Relaxed structures: Mo(110) on Ga2O3(0001) (corundum structure)

The metal film is strained to fit the substrate, and the learned potential PET-MAD placed it. DFT then relaxed the substrate's upper half and the film's two nearest planes, with the rest of the film rigid.

The substrate's slab alone (32 Ga and 48 O atoms), relaxed in r2SCAN+rVV10:
80
Lattice="0 8.6161 0 -9.949 0 0 0 0 27.0573" pbc="T T F"
Ga -4.977 2.869 5.5
Ga -0.002 2.869 5.5
Ga -7.464 7.177 5.5
Ga -2.49 7.177 5.5
O -8.293 0.123 5.609
O -3.319 0.123 5.609
O -5.914 1.371 5.609
O -0.939 1.371 5.609
O -8.185 2.808 5.609
O -3.21 2.808 5.609
O -5.806 4.431 5.609
O -0.831 4.431 5.609
O -8.401 5.679 5.609
O -3.426 5.679 5.609
O -5.697 7.115 5.609
O -0.723 7.115 5.609
Ga -7.464 4.306 6.5
Ga -2.489 4.306 6.5
Ga -4.976 8.614 6.5
Ga -0.002 8.614 6.5
Ga -7.463 1.434 6.855
Ga -2.489 1.434 6.855
Ga -4.976 5.742 6.855
Ga -0.002 5.742 6.855
O -6.514 0.001 7.846
O -1.54 0.001 7.846
O -9.179 1.33 7.846
O -4.205 1.33 7.846
O -6.695 2.973 7.846
O -1.721 2.973 7.846
O -9.001 4.309 7.846
O -4.027 4.309 7.846
O -6.692 5.638 7.846
O -1.717 5.638 7.846
O -9.182 7.281 7.846
O -4.208 7.281 7.846
Ga -4.974 2.872 8.686
Ga 0 2.872 8.686
Ga -7.462 7.18 8.686
Ga -2.487 7.18 8.686
Ga -4.974 0 9.24
Ga 0 0 9.24
Ga -7.462 4.308 9.24
Ga -2.487 4.308 9.24
O -5.744 1.537 10.102
O -0.769 1.537 10.103
O -8.409 2.873 10.102
O -3.435 2.873 10.102
O -5.746 4.205 10.102
O -0.771 4.205 10.102
O -8.231 5.845 10.102
O -3.256 5.845 10.102
O -5.922 7.181 10.102
O -0.947 7.181 10.102
O -8.233 8.513 10.102
O -3.259 8.513 10.102
Ga -7.462 1.436 11.093
Ga -2.487 1.436 11.093
Ga -4.975 5.744 11.093
Ga 0 5.744 11.093
Ga -4.975 2.872 11.454
Ga 0 2.872 11.454
Ga -7.462 7.179 11.454
Ga -2.487 7.179 11.454
O -6.742 0.063 12.338
O -1.768 0.063 12.338
O -9.011 1.498 12.338
O -4.037 1.498 12.338
O -6.633 2.745 12.338
O -1.659 2.745 12.338
O -9.229 4.371 12.338
O -4.255 4.371 12.338
O -6.524 5.806 12.338
O -1.549 5.806 12.338
O -9.121 7.054 12.338
O -4.146 7.054 12.338
Ga -4.975 -0.001 12.436
Ga 0 -0.001 12.436
Ga -7.462 4.307 12.436
Ga -2.488 4.307 12.436

The strained film alone (48 Mo atoms), relaxed in r2SCAN+rVV10:
48
Lattice="0 8.6161 0 -9.949 0 0 0 0 27.0573" pbc="T T F"
Mo -7.648 1.175 14.699
Mo -4.332 1.175 14.699
Mo -1.016 1.175 14.699
Mo -9.306 3.329 14.699
Mo -5.99 3.329 14.699
Mo -2.674 3.329 14.699
Mo -7.648 5.483 14.699
Mo -4.332 5.483 14.699
Mo -1.016 5.483 14.699
Mo -9.306 7.637 14.699
Mo -5.99 7.637 14.699
Mo -2.674 7.637 14.699
Mo -9.316 1.179 16.834
Mo -6 1.179 16.834
Mo -2.684 1.179 16.834
Mo -7.658 3.333 16.834
Mo -4.342 3.333 16.834
Mo -1.026 3.333 16.834
Mo -9.316 5.487 16.834
Mo -6 5.487 16.834
Mo -2.684 5.487 16.834
Mo -7.658 7.641 16.834
Mo -4.342 7.641 16.834
Mo -1.026 7.641 16.834
Mo -7.659 1.18 19.059
Mo -4.342 1.18 19.059
Mo -1.026 1.18 19.059
Mo -9.317 3.334 19.059
Mo -6 3.334 19.059
Mo -2.684 3.334 19.059
Mo -7.659 5.488 19.059
Mo -4.342 5.488 19.059
Mo -1.026 5.488 19.059
Mo -9.317 7.642 19.059
Mo -6 7.642 19.059
Mo -2.684 7.642 19.059
Mo -9.317 1.18 21.282
Mo -6 1.18 21.282
Mo -2.684 1.18 21.282
Mo -7.659 3.334 21.282
Mo -4.342 3.334 21.282
Mo -1.026 3.334 21.282
Mo -9.317 5.488 21.282
Mo -6 5.488 21.282
Mo -2.684 5.488 21.282
Mo -7.659 7.642 21.282
Mo -4.342 7.642 21.282
Mo -1.026 7.642 21.282
